Relaxed structures: SnBr2I2

Hydrostatic pressure was applied to SnBr2I2. The atoms and the lattice relaxed at each pressure.

SnBr2I2 (C2/c), relaxed in rev-vdW-DF2 (VASP):
{"group": "C2/c", "cell": {"a": 13.313, "b": 5.929, "c": 11.373, "beta": 116.3}, "sites": [["Br", "8f", 0.1213, 0.4982, 0.9387], ["I", "8f", 0.1379, 0, 0.189], ["Sn", "4e", 0, 0.2556, 0.25]]}

SnBr2I2 (C2/c), at 0.5 GPa, relaxed in r2SCAN+D3(BJ) (VASP):
{"group": "C2/c", "cell": {"a": 13.183, "b": 5.868, "c": 11.239, "beta": 116.2}, "sites": [["Br", "8f", 0.1213, 0.4984, 0.9381], ["I", "8f", 0.1368, 0.0004, 0.6881], ["Sn", "4e", 0, 0.2559, 0.25]]}

SnBr2I2 (C2/c), at 0.5 GPa, relaxed in rev-vdW-DF2 (VASP):
{"group": "C2/c", "cell": {"a": 13.128, "b": 5.802, "c": 11.166, "beta": 116.3}, "sites": [["Br", "8f", 0.1239, 0.4934, 0.942], ["I", "8f", 0.1386, 0.0071, 0.6872], ["Sn", "4e", 0, 0.2557, 0.25]]}

SnBr2I2 (C2/c), at 1 GPa, relaxed in r2SCAN+D3(BJ) (VASP):
{"group": "C2/c", "cell": {"a": 13.036, "b": 5.771, "c": 11.086, "beta": 116.22}, "sites": [["Br", "8f", 0.1232, 0.4948, 0.9406], ["I", "8f", 0.1374, 0.0057, 0.6869], ["Sn", "4e", 0, 0.2559, 0.25]]}

SnBr2I2 (C2/c), at 1 GPa, relaxed in rev-vdW-DF2 (VASP):
{"group": "C2/c", "cell": {"a": 12.984, "b": 5.712, "c": 11.027, "beta": 116.33}, "sites": [["Br", "8f", 0.1258, 0.4899, 0.9444], ["I", "8f", 0.139, 0.0126, 0.6859], ["Sn", "4e", 0, 0.2559, 0.25]]}

SnBr2I2 (C2/c), at 1.5 GPa, relaxed in r2SCAN+D3(BJ) (VASP):
{"group": "C2/c", "cell": {"a": 12.915, "b": 5.697, "c": 10.972, "beta": 116.24}, "sites": [["Br", "8f", 0.1248, 0.4918, 0.9425], ["I", "8f", 0.1377, 0.01, 0.6859], ["Sn", "4e", 0, 0.2562, 0.25]]}

SnBr2I2 (C2/c), at 1.5 GPa, relaxed in rev-vdW-DF2 (VASP):
{"group": "C2/c", "cell": {"a": 12.868, "b": 5.638, "c": 10.928, "beta": 116.39}, "sites": [["Br", "8f", 0.1274, 0.4871, 0.9463], ["I", "8f", 0.1392, 0.0172, 0.6848], ["Sn", "4e", 0, 0.2561, 0.25]]}

SnBr2I2 (C2/c), at 2 GPa, relaxed in r2SCAN+D3(BJ) (VASP):
{"group": "C2/c", "cell": {"a": 12.813, "b": 5.634, "c": 10.887, "beta": 116.29}, "sites": [["Br", "8f", 0.1262, 0.4893, 0.9441], ["I", "8f", 0.138, 0.0136, 0.6851], ["Sn", "4e", 0, 0.2566, 0.25]]}

SnBr2I2 (C2/c), at 2 GPa, relaxed in rev-vdW-DF2 (VASP):
{"group": "C2/c", "cell": {"a": 12.764, "b": 5.579, "c": 10.85, "beta": 116.45}, "sites": [["Br", "8f", 0.1288, 0.4848, 0.948], ["I", "8f", 0.1393, 0.0212, 0.684], ["Sn", "4e", 0, 0.2565, 0.25]]}
